Relaxed surfaces of TaNi2Pt (Pmn21)

Miller indices refer to the conventional cell with roughly a = 4.3 Å, b = 4.7 Å, c = 5.2 Å. A slab's termination, or an adsorbate's site, needn't be the most stable one. Unless it was free, the lattice is the bulk crystal's, which may come from another functional.

A (010) slab (12 Ni, 6 Pt and 6 Ta atoms), relaxed in r2SCAN:
24
Lattice="4.3273 0 0 0 5.2183 0 0 0 27.5334" pbc="T T F"
Pt 0 1.315 7.506
Ni 0 3.944 7.603
Ni 2.164 5.166 8.222
Ta 2.164 2.625 8.398
Ta 0 0.002 9.73
Ni 0 2.619 9.896
Ni 2.164 1.329 10.59
Pt 2.164 3.922 10.696
Pt 0 1.302 12.148
Ni 0 3.928 12.226
Ni 2.164 5.214 12.992
Ta 2.164 2.609 13.075
Ta 0 0 14.458
Ni 0 2.605 14.541
Ni 2.164 1.319 15.308
Pt 2.164 3.911 15.385
Pt 0 1.313 16.837
Ni 0 3.938 16.943
Ni 2.164 0.01 17.637
Ta 2.164 2.611 17.803
Ta 0 0.015 19.135
Ni 0 2.557 19.312
Ni 2.164 1.335 19.931
Pt 2.164 3.925 20.028

A (100) slab (12 Ni, 6 Pt and 6 Ta atoms), relaxed in r2SCAN:
24
Lattice="4.6979 0 0 0 5.2183 0 0 0 25.7182" pbc="T T F"
Pt 3.111 3.853 7.439
Ni 3.191 1.334 7.505
Ni 0.755 2.562 7.47
Ta 0.706 5.204 7.576
Ni 3.935 0.006 9.607
Pt 1.615 1.317 9.64
Ta 4.006 2.619 9.581
Ni 1.527 3.922 9.608
Ta 0.691 0.002 11.787
Ni 3.151 1.293 11.773
Ni 0.775 2.62 11.78
Pt 3.073 3.912 11.764
Ni 3.922 0.011 13.938
Ta 4.007 2.612 13.931
Ni 1.547 3.902 13.945
Pt 1.625 1.302 13.954
Ta 0.691 0.01 16.137
Ni 3.171 1.313 16.111
Ni 0.763 2.616 16.111
Pt 3.083 3.927 16.079
Ta 3.992 2.595 18.143
Ni 1.507 3.944 18.213
Ni 3.943 5.171 18.249
Pt 1.587 1.243 18.28

A (012) slab (20 Ni, 10 Pt and 10 Ta atoms), relaxed in r2SCAN with the first 16 atoms held:
40
Lattice="4.3273 0 0 0 10.7477 0 0 0 24.8119" pbc="T T F"
Ta 0 2.178 10.469
Pt 0 4.901 10.485
Ni 0 7.633 10.519
Ni 0 10.344 10.511
Ni 2.164 4.991 12.036
Ni 2.164 7.672 12.012
Pt 2.164 2.357 12.057
Ta 2.164 10.451 12.079
Ta 0 6.285 12.75
Ni 0 0.993 12.8
Ni 0 3.704 12.792
Pt 0 9.008 12.766
Ni 2.164 1.032 14.293
Pt 2.164 6.464 14.338
Ni 2.164 9.098 14.317
Ta 2.164 3.81 14.36
Ni 2.164 7.537 7.523
Pt 2.164 4.92 7.574
Ni 2.164 10.2 7.617
Ta 2.164 2.234 7.697
Pt 0 0.83 8.136
Ni 0 6.278 8.148
Ni 0 3.607 8.231
Ta 0 8.824 8.231
Ta 2.164 6.354 9.745
Ni 2.164 0.897 9.752
Ni 2.164 3.526 9.76
Pt 2.164 9.002 9.837
Pt 0 2.385 14.993
Ni 0 7.807 15.034
Ni 0 5.107 15.079
Ta 0 10.388 15.07
Ni 2.164 5.046 16.596
Ta 2.164 7.903 16.608
Ni 2.164 2.454 16.663
Pt 2.164 10.566 16.701
Ta 0 3.778 17.139
Ni 0 1.121 17.198
Pt 0 6.493 17.268
Ni 0 9.182 17.264

A (011) slab (12 Ni, 6 Pt and 6 Ta atoms), relaxed in r2SCAN with the first 10 atoms held:
24
Lattice="4.3273 0 0 0 7.0215 0 0 0 24.7977" pbc="T T F"
Ni 0 1.728 10.365
Ni 2.164 5.758 10.941
Ni 0 4.294 11.238
Ni 2.164 1.28 11.789
Ta 0 6.75 12.037
Ta 2.164 3.886 12.755
Pt 0 2.298 12.936
Pt 2.164 6.404 13.597
Ni 0 4.872 13.856
Ni 2.164 1.88 14.433
Ni 2.164 2.646 7.537
Ni 0 1.281 7.847
Ni 2.164 5.116 8.426
Ta 0 3.623 8.628
Ta 2.164 0.759 9.209
Pt 0 6.201 9.394
Pt 2.164 3.249 10.173
Ni 0 0.413 14.704
Ni 2.164 4.406 15.269
Ta 0 2.874 15.563
Ta 2.164 0.006 16.193
Pt 0 5.438 16.42
Pt 2.164 2.516 17.054
Ni 0 0.939 17.21
